Relaxed surfaces of BaBr2F8 (I-4)

Miller indices refer to the conventional cell with roughly a = 9.7 Å, c = 8.0 Å. A slab's termination, or an adsorbate's site, needn't be the most stable one. Unless it was free, the lattice is the bulk crystal's, which may come from another functional.

A (112) slab (6 Ba, 12 Br and 48 F atoms), relaxed in r2SCAN with the first 25 atoms held:
66
Lattice="7.9273 0 0 0 13.676 0 0 0 26.1654" pbc="T T F"
F 0.061 1.338 11.205
F 0.164 8.781 11.347
F 0.406 5.72 11.359
F 3.871 6.251 11.877
F 3.459 11.641 12.013
F 3.076 8.873 12.238
F 6.059 12.338 12.336
F 1.813 3.641 12.382
Br 4.384 13.226 12.424
F 2.756 0.587 12.531
Br 0.03 4.231 12.474
F 6.132 4.895 12.496
F 6.025 7.956 12.713
F 5.414 1.135 12.869
Br 7.181 9.445 12.929
F 0.519 10.903 13.035
Br 2.984 7.287 13.246
Ba 0.188 0 13.633
F 7.433 2.773 13.63
Ba 4.152 3.419 13.633
F 2.869 5.703 14.362
F 6.23 10.035 14.44
F 2.089 8.176 14.664
F 2.192 1.943 14.806
F 2.434 12.558 14.819
F 6.36 12.238 7.799
F 7.584 1.639 8.533
F 1.134 12.643 8.49
F 1.682 4.511 8.74
F 0.224 6.78 8.669
Br 2.09 6.273 8.76
F 2.589 8.215 8.803
Br 5.804 10.869 8.828
F 4.027 11.549 8.757
F 3.966 5.879 8.851
F 7.584 10.133 8.94
F 5.019 0.882 9.631
Br 5.759 2.542 9.553
F 6.403 4.349 9.555
Br 0.486 0.247 9.697
F 5.063 9.343 9.975
Ba 2.1 10.326 10.098
Ba 6.036 6.871 10.233
F 4.351 3.153 10.487
F 1.052 12.693 11.033
F 5.843 4.742 15.337
F 6.071 13.121 15.251
F 5.035 7.33 15.611
F 5.082 1.98 15.701
F 3.817 10.384 15.663
Br 6.669 6.315 15.927
Br 2.061 11.061 15.941
F 0.375 5.462 16.238
F 0.264 11.663 16.196
F 0.296 1.241 16.412
Br 1.493 2.659 16.545
F 2.819 4.189 16.582
F 7.56 7.908 16.622
Br 5.087 0.382 16.713
Ba 2.705 6.964 16.935
Ba 5.964 10.045 17.039
F 1.682 9.57 17.125
F 5.115 12.388 17.751
F 4.416 8.364 18.041
F 4.177 1.21 18.055
F 0.757 3.195 18.122

A (100) slab (6 Ba, 12 Br and 48 F atoms), relaxed in r2SCAN with the first 28 atoms held:
66
Lattice="8.0208 0 0 0 9.6704 0 0 0 30.2222" pbc="T T F"
Br 2.93 1.526 12.437
F 5.995 9.099 12.453
F 7.672 1.545 12.652
F 3.662 3.29 12.735
Br 6.941 3.309 12.95
F 1.985 5.407 12.934
F 6.17 4.99 13.374
Br 1.08 6.997 13.585
F 4.359 7.211 13.566
F 3.753 0.822 13.975
F 0.258 8.534 14.289
F 6.036 2.658 14.54
F 1.851 3.098 14.956
Ba 6.016 0 15.111
Ba 4.01 4.835 15.111
F 1.851 6.572 15.266
F 6.036 7.012 15.682
F 0.258 1.136 15.933
F 3.753 8.848 16.247
Br 1.08 2.674 16.637
F 4.359 2.459 16.656
F 6.17 4.68 16.848
F 1.985 4.264 17.288
Br 6.941 6.361 17.273
F 3.662 6.38 17.487
F 7.672 8.125 17.57
F 5.995 0.571 17.769
Br 2.93 8.145 17.785
F 3.426 0.822 7.546
Br 3.536 8.639 7.882
F 3.615 6.9 8.377
F 0.622 3.748 8.637
F 3.766 4.053 8.652
Br 4.748 2.514 8.83
F 5.892 1.029 9.117
F 1.009 7.802 9.128
F 3.363 9.076 9.547
F 5.855 3.413 9.816
Ba 1.567 5.368 9.941
F 5.884 7.867 10.113
Ba 0.03 9.618 10.444
F 2.036 2.105 10.834
F 4.196 5.983 11.107
F 7.766 4.05 11.451
F 0.337 7.276 11.798
Br 5.069 7.475 11.795
F 2.199 9.463 12.05
F 2.199 0.207 18.173
Br 5.069 2.196 18.427
F 0.337 2.395 18.424
F 7.766 5.621 18.771
F 4.196 3.687 19.115
F 2.036 7.565 19.388
Ba 0.03 0.052 19.778
F 5.884 1.804 20.109
Ba 1.567 4.302 20.281
F 5.855 6.257 20.406
F 3.363 0.594 20.675
F 1.009 1.869 21.094
F 5.892 8.641 21.106
Br 4.748 7.156 21.392
F 3.766 5.617 21.57
F 0.622 5.923 21.585
F 3.615 2.77 21.845
Br 3.536 1.031 22.34
F 3.426 8.848 22.676

A (112) slab (6 Ba, 12 Br and 48 F atoms), relaxed in r2SCAN with the first 25 atoms held:
66
Lattice="7.9273 0 0 0 13.676 0 0 0 26.0362" pbc="T T F"
F 5.959 8.176 11.218
F 6.062 1.943 11.359
F 6.304 12.558 11.372
F 1.842 13.089 11.89
F 1.43 4.803 12.026
F 1.047 2.035 12.251
F 4.03 5.5 12.349
Br 2.355 6.389 12.437
F 7.711 10.479 12.394
F 0.727 7.425 12.543
Br 5.928 11.069 12.487
F 4.103 11.733 12.508
F 3.996 1.118 12.726
Br 5.153 2.607 12.942
F 3.385 7.973 12.881
F 6.417 4.065 13.048
Br 0.955 0.449 13.258
Ba 6.087 6.838 13.646
F 5.404 9.611 13.642
Ba 2.123 10.257 13.646
F 0.84 12.541 14.374
F 4.201 3.197 14.453
F 0.061 1.338 14.677
F 0.406 5.72 14.831
F 0.164 8.781 14.819
F 4.569 5.5 7.952
F 4.075 8.863 8.09
F 7.455 11.521 8.156
F 7.673 5.929 8.637
F 5.821 3.281 8.713
F 6.981 8.576 8.672
F 1.9 12.536 8.697
Br 0.093 13.126 8.713
F 6.199 0.146 8.756
Br 4.057 4.059 8.893
F 2.314 4.777 9.073
F 0.855 1.228 9.361
Br 3.216 9.427 9.55
F 2.234 7.885 9.599
F 4.306 11.112 9.564
Br 6.848 7.191 9.794
F 3.397 2.456 9.979
Ba 0.129 3.6 10.005
Ba 3.96 13.572 10.087
F 6.714 5.647 11.157
F 2.213 10.085 11.256
F 1.919 3.662 15.399
F 4.03 6.147 15.631
Br 0.246 4.232 15.946
F 3.168 8.848 15.875
F 2.986 12.377 16.184
F 5.724 12.528 16.165
F 6.08 7.979 16.293
Br 7.176 9.457 16.45
F 6.395 4.846 16.508
Br 4.297 13.616 16.641
F 0.443 11.078 16.681
Ba 0.319 13.63 16.753
Ba 4.1 3.788 16.856
Br 2.964 7.329 16.913
F 2.835 1.182 17.192
F 5.614 1.306 17.171
F 0.194 2.656 17.17
F 6.241 9.978 17.946
F 2.784 5.664 18.012
F 1.999 8.256 18.135

A (001) slab (6 Ba, 12 Br and 48 F atoms), relaxed in r2SCAN with the first 27 atoms held:
66
Lattice="9.6704 0 0 0 9.6704 0 0 0 27.8312" pbc="T T F"
F 7.294 1.545 11.82
F 2.376 8.125 11.82
F 8.534 4.013 11.91
F 1.136 5.657 11.91
Ba 0 0 12.168
F 4.013 1.136 12.426
F 5.657 8.534 12.426
F 1.545 2.376 12.517
F 8.125 7.294 12.517
Br 3.309 2.674 13.248
Br 6.361 6.997 13.248
F 4.99 3.098 14.019
F 4.68 6.572 14.019
F 9.099 2.177 14.194
F 2.658 4.264 14.153
Ba 0 4.835 14.173
F 7.012 5.407 14.153
F 0.571 7.493 14.194
F 1.737 0.155 14.327
F 7.934 9.515 14.327
Br 7.509 1.526 15.099
Br 2.161 8.145 15.099
F 7.211 3.29 15.83
F 2.459 6.38 15.83
F 5.971 0.822 15.921
F 3.699 8.848 15.921
Ba 4.835 4.835 16.179
F 2.66 2.822 7.897
F 0.005 3.151 7.944
F 6.897 5.919 8.092
F 5.439 1.819 8.339
Ba 4.914 4.155 8.468
F 9.553 5.836 8.651
Br 1.143 2.119 8.893
Br 8.226 7.007 9.061
F 6.867 8.367 9.56
F 3.981 7.173 9.831
F 9.345 1.462 9.904
F 2.294 0.849 9.988
F 2.835 4.792 9.993
F 9.505 8.068 9.989
Ba 4.839 0.147 10.117
F 5.09 2.837 10.78
F 6.316 5.075 10.762
Br 2.552 6.438 10.92
Br 6.875 3.371 11.36
F 8.769 6.409 16.38
F 0.751 3.986 16.517
F 6.205 7.135 16.578
F 3.228 2.683 16.894
Br 1.264 2.387 17.43
Br 7.809 7.603 17.485
F 9.232 2.058 17.923
F 5.648 2.871 17.997
Ba 4.509 0.447 18.129
F 1.863 0.811 18.319
F 9.433 8.155 18.42
F 3.049 7.857 18.525
F 6.764 8.795 18.565
Br 1.513 6.688 18.749
F 2.712 5.385 18.848
F 5.582 5.39 18.809
F 0.239 5.439 19.037
Br 5.183 3.766 19.748
F 4.77 1.975 20.362
F 4.758 4.587 21.3

A (101) slab (4 Ba, 8 Br and 32 F atoms), relaxed in r2SCAN with the first 16 atoms held:
44
Lattice="7.9273 0 0 -2.0289 7.6632 0 0 0 28.1412" pbc="T T F"
F 0.144 0.927 11.895
F 4.597 5.562 12.101
F -0.672 5.898 12.65
Ba 2.029 4.54 12.819
F 5.682 0.691 13.346
F 4.275 3.007 13.372
Br 3.899 1.175 13.695
F 2.074 1.758 14.013
F -0.187 3.247 14.074
F 1.346 7.016 14.068
Ba -1.935 7.591 14.362
F 4.033 5.745 14.743
F 1.967 4.392 15.59
F -0.981 5.424 15.579
Br 6.853 3.554 15.763
F 6.738 1.636 16.044
F 3.77 3.726 7.885
F 3.128 6.555 7.912
F 1.92 0.817 8.534
Br 2.974 5.019 9.04
Ba 4.453 1.288 9.267
F 7.028 0.82 9.353
Br 0.862 0.856 10.187
F 2.71 3.566 10.275
F 2.18 6.221 10.339
F 5.414 3.358 10.433
F 2.554 0.87 11.048
F -0.007 3.947 11.09
Br 6.244 4.686 11.594
F 1.487 0.531 16.38
Br 3.103 5.618 16.554
F 4.389 6.873 17.227
F 4.076 0.851 17.28
F 5.944 3.706 17.37
Br 2.358 1.5 17.864
F 2.205 5.438 18.091
F 0.686 2.232 18.437
Ba 6.126 1.344 19.032
F 3.299 2.31 19.235
F -0.406 5.199 19.513
F -1.58 7.421 19.532
Br 5.811 5.651 19.896
F 5.527 3.712 20.207
F 4.057 6.647 20.212
